Relaxed surfaces of Y4RhSe3 (Cmcm)

Miller indices refer to the conventional cell with roughly a = 8.0 Å, b = 13.9 Å, c = 7.0 Å. A slab's termination, or an adsorbate's site, needn't be the most stable one. Unless it was free, the lattice is the bulk crystal's, which may come from another functional.

A (110) slab (4 Rh, 12 Se and 16 Y atoms), relaxed in r2SCAN:
32
Lattice="7.0001 0 0 0 8.0199 0 0 0 28.6265" pbc="T T F"
Se 1.75 5.233 7.696
Se 1.75 1.163 8.099
Y 0.039 7.029 9.127
Y 3.461 7.029 9.127
Y 0.072 3.352 9.167
Y 3.428 3.352 9.167
Se 5.25 1.149 9.999
Rh 5.25 5.191 10.201
Rh 1.75 3.46 11.321
Se 1.75 7.423 11.458
Y 0.028 1.515 12.416
Y 3.472 1.515 12.416
Y 3.516 5.267 12.43
Y 6.985 5.267 12.43
Se 5.25 7.435 13.69
Se 5.25 3.349 13.88
Se 1.75 1.397 14.746
Se 1.75 5.33 14.937
Y 3.528 3.23 16.21
Y 6.972 3.23 16.21
Y 0.015 7.498 16.197
Y 3.485 7.498 16.197
Se 5.25 5.342 17.168
Rh 5.25 1.285 17.305
Rh 1.75 7.575 18.425
Se 1.75 3.596 18.627
Y 3.572 1.394 19.46
Y 6.928 1.394 19.46
Y 3.539 5.737 19.499
Y 6.961 5.737 19.499
Se 5.25 3.582 20.527
Se 5.25 7.532 20.93

A (221) slab (8 Rh, 24 Se and 32 Y atoms), relaxed in r2SCAN:
64
Lattice="8.0199 0 0 -3.7649 15.6892 0 0 0 27.7729" pbc="T T F"
Y 3.235 15.251 7.82
Y -0.444 15.309 7.853
Se 1.454 9.759 8.72
Rh 3.429 1.983 8.986
Se 7.452 2.053 9.006
Se 5.416 9.954 9.061
Y 1.579 3.994 9.224
Y 3.268 11.903 9.196
Se -2.635 13.97 9.223
Y -0.422 11.903 9.321
Rh 1.466 14.057 9.269
Y 5.367 4.06 9.384
Se -0.538 5.916 9.505
Se 3.451 6.052 9.557
Y 5.223 0.851 10.648
Y -0.466 8.66 10.585
Y 1.487 0.906 10.706
Y 3.281 8.687 10.668
Rh -0.359 11.296 11.938
Se 1.407 3.457 12.022
Se 3.624 11.39 12.026
Y 1.447 13.404 12.097
Se 5.362 3.536 12.2
Y -2.302 13.401 12.194
Y 3.247 5.72 12.423
Y -0.477 5.658 12.454
Se 5.361 7.669 12.472
Rh 1.285 7.784 12.601
Se 3.629 15.556 12.609
Se -0.421 15.611 12.755
Y -2.223 10.287 13.653
Y 1.531 10.275 13.725
Y -0.55 2.51 14.048
Y 3.204 2.498 14.12
Se -2.364 12.863 15.018
Rh -0.304 5.001 15.172
Se 1.607 12.917 15.164
Se 3.639 5.116 15.301
Y 1.457 7.127 15.319
Y 5.753 7.065 15.35
Se 3.639 9.248 15.573
Y -0.483 15.073 15.579
Se 5.377 1.395 15.747
Y 3.788 15.07 15.676
Rh 1.34 1.489 15.835
Se -0.427 9.328 15.751
Y 5.72 4.098 17.105
Y -0.507 11.878 17.067
Y 3.777 11.934 17.125
Y 1.446 4.124 17.188
Se 5.549 6.733 18.216
Se 1.519 6.868 18.268
Y 3.633 8.725 18.389
Y 1.402 0.881 18.452
Y -0.599 8.79 18.549
Rh 3.769 14.417 18.504
Se -0.15 14.504 18.55
Y 5.732 0.882 18.577
Se 3.584 2.831 18.712
Se 1.548 10.731 18.767
Rh -2.449 10.802 18.787
Se -0.473 3.026 19.053
Y -2.34 13.165 19.92
Y 2 13.223 19.953

A (111) slab (6 Rh, 18 Se and 24 Y atoms), relaxed in r2SCAN:
48
Lattice="8.0199 0 0 -3.7649 9.9572 0 0 0 28.628" pbc="T T F"
Se -0.66 8.245 7.768
Se 3.399 8.433 7.767
Y 1.5 6.321 8.098
Y 3.274 1.293 8.224
Y 5.25 6.35 8.235
Y 6.961 1.361 8.297
Rh 3.432 4.191 8.453
Se -0.613 4.281 8.457
Se 1.073 0.888 10.112
Rh 5.082 1.007 10.155
Y 1.587 3.768 10.368
Y 5.246 3.756 10.462
Y -0.513 8.87 10.679
Y 3.23 8.924 10.65
Se 1.395 6.622 10.901
Se 5.346 6.765 11.061
Se -0.592 3.44 12.634
Se 3.348 3.562 12.757
Y 1.513 1.267 12.995
Y 5.266 1.328 12.97
Y -0.503 6.398 13.16
Y 3.205 6.414 13.226
Rh -0.315 9.192 13.416
Se 3.66 9.313 13.532
Se 5.34 5.91 15.096
Rh 1.295 6.031 15.212
Y -2.225 8.809 15.402
Y 1.483 8.825 15.468
Y 3.232 3.998 15.633
Y -0.52 3.938 15.658
Se 1.397 1.704 15.871
Se 5.337 1.825 15.994
Se 3.655 8.458 17.567
Se -0.415 8.601 17.727
Y 1.494 6.353 17.949
Y -2.25 6.299 17.978
Y -0.501 1.509 18.165
Y 3.159 1.498 18.26
Rh -0.337 4.259 18.473
Se 3.672 4.378 18.516
Se 5.358 0.985 20.171
Rh 1.313 1.075 20.175
Y 5.804 3.905 20.331
Y 1.471 3.973 20.404
Y 3.75 8.873 20.393
Y -0.52 8.902 20.53
Se -2.418 6.79 20.861
Se 1.641 6.978 20.86

A (110) slab with N added as an adsorbate (1 N, 4 Rh, 12 Se and 16 Y atoms), relaxed in RPBE with the first 24 atoms held:
33
Lattice="7.0971 0 0 0 8.1208 0 0 0 28.7621" pbc="T T F"
Se 1.774 5.29 6.45
Se 1.774 1.169 6.834
Y 0.08 3.386 7.947
Y 3.469 3.386 7.947
Y 0.049 7.12 7.891
Y 3.5 7.12 7.891
Se 5.323 1.156 8.762
Rh 5.323 5.26 8.961
Rh 1.774 3.456 10.127
Se 1.774 7.492 10.242
Y 0.027 1.506 11.219
Y 3.521 1.506 11.219
Y 3.564 5.31 11.22
Y 7.081 5.31 11.22
Se 5.323 7.501 12.497
Se 5.323 3.369 12.685
Se 1.774 1.388 13.577
Se 1.774 5.377 13.765
Y 3.576 3.251 15.043
Y 7.07 3.251 15.043
Y 0.016 7.568 15.043
Y 3.533 7.568 15.043
Se 5.323 5.386 16.021
Rh 5.323 1.301 16.135
Rh 1.838 7.972 17.094
Se 2.019 3.649 17.641
Y 7.073 1.535 18.244
Y 4.105 5.713 18.579
Y 3.709 1.113 18.683
Y 0.638 6.018 18.677
N 2.505 7.16 18.945
Se 5.553 3.512 19.674
Se 5.808 7.645 19.95

A (110) slab with N added as an adsorbate (1 N, 4 Rh, 12 Se and 16 Y atoms), relaxed in RPBE with the first 24 atoms held:
33
Lattice="7.0971 0 0 0 8.1208 0 0 0 28.7621" pbc="T T F"
Se 1.774 5.29 6.45
Se 1.774 1.169 6.834
Y 0.08 3.386 7.947
Y 3.469 3.386 7.947
Y 0.049 7.12 7.891
Y 3.5 7.12 7.891
Se 5.323 1.156 8.762
Rh 5.323 5.26 8.961
Rh 1.774 3.456 10.127
Se 1.774 7.492 10.242
Y 0.027 1.506 11.219
Y 3.521 1.506 11.219
Y 3.564 5.31 11.22
Y 7.081 5.31 11.22
Se 5.323 7.501 12.497
Se 5.323 3.369 12.685
Se 1.774 1.388 13.577
Se 1.774 5.377 13.765
Y 3.576 3.251 15.043
Y 7.07 3.251 15.043
Y 0.016 7.568 15.043
Y 3.533 7.568 15.043
Se 5.323 5.386 16.021
Rh 5.323 1.301 16.135
Rh 1.775 7.875 17.141
Se 1.772 3.598 17.487
Y 3.646 1.404 18.357
Y 7.002 1.399 18.361
Y 3.577 5.756 18.522
Y 7.055 5.753 18.519
N 1.766 6.799 18.879
Se 5.321 3.526 19.575
Se 5.318 7.647 19.849

A (110) slab (4 Rh, 12 Se and 16 Y atoms), relaxed in RPBE with the first 24 atoms held:
32
Lattice="7.0971 0 0 0 8.1208 0 0 0 28.7621" pbc="T T F"
Se 1.774 5.29 6.45
Se 1.774 1.169 6.834
Y 0.08 3.386 7.947
Y 3.469 3.386 7.947
Y 0.049 7.12 7.891
Y 3.5 7.12 7.891
Se 5.323 1.156 8.762
Rh 5.323 5.26 8.961
Rh 1.774 3.456 10.127
Se 1.774 7.492 10.242
Y 0.027 1.506 11.219
Y 3.521 1.506 11.219
Y 3.564 5.31 11.22
Y 7.081 5.31 11.22
Se 5.323 7.501 12.497
Se 5.323 3.369 12.685
Se 1.774 1.388 13.577
Se 1.774 5.377 13.765
Y 3.576 3.251 15.043
Y 7.07 3.251 15.043
Y 0.016 7.568 15.043
Y 3.533 7.568 15.043
Se 5.323 5.386 16.021
Rh 5.323 1.301 16.135
Rh 1.771 7.606 17.304
Se 1.776 3.593 17.5
Y 3.634 1.364 18.314
Y 7.026 1.358 18.316
Y 3.596 5.747 18.367
Y 7.047 5.748 18.373
Se 5.319 3.576 19.426
Se 5.325 7.576 19.81
